Relaxed structures from a DFT study of gaseous InH2(NHtBu); name: (tert-butylamido)dihydridoindium

They can include metastable forms and fragments. An ion may have rearranged or come apart. Learned potentials proposed many of the starting structures.

The neutral form of InH2(NHtBu) (4 C, 12 H, 1 In and 1 N atoms, singlet), relaxed in ωB97X-D3(BJ):
18
pbc="F F F"
In -2.751 -0.394 0.289
H -2.995 -1.55 -0.945
H -3.937 0.261 1.345
C 0.229 -0.925 -1.086
C 0.38 0.115 0.026
C 0.924 1.425 -0.569
C 1.361 -0.411 1.088
N -0.924 0.359 0.641
H -0.466 -0.572 -1.864
H 1.2 -1.127 -1.564
H -0.158 -1.876 -0.687
H 1.919 1.28 -1.022
H 0.238 1.808 -1.34
H 1.018 2.194 0.216
H 1.465 0.316 1.91
H 0.99 -1.356 1.515
H 2.362 -0.587 0.662
H -0.855 1.04 1.385

The cation of InH2(NHtBu) (4 C, 12 H, 1 In and 1 N atoms, charge +1, doublet), relaxed in ωB97X-D3(BJ):
18
pbc="F F F"
In -2.753 -0.552 -0.026
H -3.296 0.205 -1.424
H -2.929 -1.724 1.165
C 0.123 -1.066 -0.825
C 0.357 0.157 0.066
C 0.972 1.328 -0.731
C 1.243 -0.191 1.282
N -0.931 0.592 0.57
H -0.514 -0.812 -1.692
H 1.067 -1.446 -1.239
H -0.318 -1.9 -0.249
H 1.951 1.013 -1.122
H 0.333 1.612 -1.58
H 1.127 2.208 -0.089
H 1.399 0.688 1.925
H 0.799 -1 1.881
H 2.225 -0.526 0.917
H -0.853 1.414 1.172

The anion of InH2(NHtBu) (4 C, 12 H, 1 In and 1 N atoms, charge -1, doublet), relaxed in ωB97X-D3(BJ):
18
pbc="F F F"
In -2.547 -0.884 0.806
H -3.072 -1.66 -0.718
H -3.817 0.144 1.539
C 0.255 -0.836 -1.199
C 0.346 0.183 -0.056
C 1.075 1.442 -0.571
C 1.175 -0.427 1.095
N -1.005 0.537 0.355
H -0.364 -0.43 -2.014
H 1.255 -1.089 -1.594
H -0.227 -1.764 -0.851
H 2.105 1.22 -0.906
H 0.512 1.88 -1.411
H 1.133 2.202 0.228
H 1.261 0.295 1.926
H 0.666 -1.323 1.484
H 2.198 -0.705 0.776
H -0.949 1.216 1.109

The neutral form of InH(NHtBu) (4 C, 11 H, 1 In and 1 N atoms, doublet), relaxed in ωB97X-D3(BJ):
17
pbc="F F F"
In -0.594 -2.351 -1.712
H -0.619 -2.613 -3.452
C -0.98 1.304 0.263
C 0.044 0.164 0.131
C 1.464 0.728 0.305
C -0.222 -0.886 1.213
N -0.078 -0.466 -1.181
H -0.819 2.059 -0.524
H -0.9 1.81 1.24
H -2.003 0.912 0.153
H 1.586 1.225 1.282
H 1.683 1.47 -0.481
H 2.208 -0.08 0.226
H -0.132 -0.447 2.219
H 0.5 -1.716 1.137
H -1.238 -1.301 1.113
H 0.1 0.19 -1.931

The cation of InH(NHtBu) (4 C, 11 H, 1 In and 1 N atoms, charge +1, singlet), relaxed in ωB97X-D3(BJ):
17
pbc="F F F"
In -0.443 -1.949 -1.787
H -0.818 -3.506 -2.171
C -0.977 1.355 0.323
C 0.066 0.267 0.049
C 1.477 0.763 0.38
C -0.258 -0.999 0.85
N 0.005 -0.126 -1.379
H -0.777 2.245 -0.293
H -0.947 1.665 1.379
H -1.993 0.997 0.092
H 1.545 1.064 1.436
H 1.732 1.639 -0.236
H 2.227 -0.021 0.19
H -0.24 -0.827 1.935
H 0.494 -1.796 0.665
H -1.283 -1.365 0.627
H 0.189 0.596 -2.061

The anion of InH(NHtBu) (4 C, 11 H, 1 In and 1 N atoms, charge -1, singlet), relaxed in ωB97X-D3(BJ):
17
pbc="F F F"
In -0.575 -2.604 -1.686
H -0.444 -2.095 -3.506
C -0.991 1.283 0.241
C 0.027 0.125 0.125
C 1.449 0.714 0.266
C -0.215 -0.856 1.279
N -0.124 -0.574 -1.134
H -0.846 2 -0.586
H -0.896 1.835 1.195
H -2.015 0.883 0.161
H 1.59 1.255 1.221
H 1.652 1.417 -0.56
H 2.192 -0.098 0.205
H -0.108 -0.357 2.258
H 0.499 -1.694 1.225
H -1.224 -1.291 1.207
H 0.029 0.057 -1.912
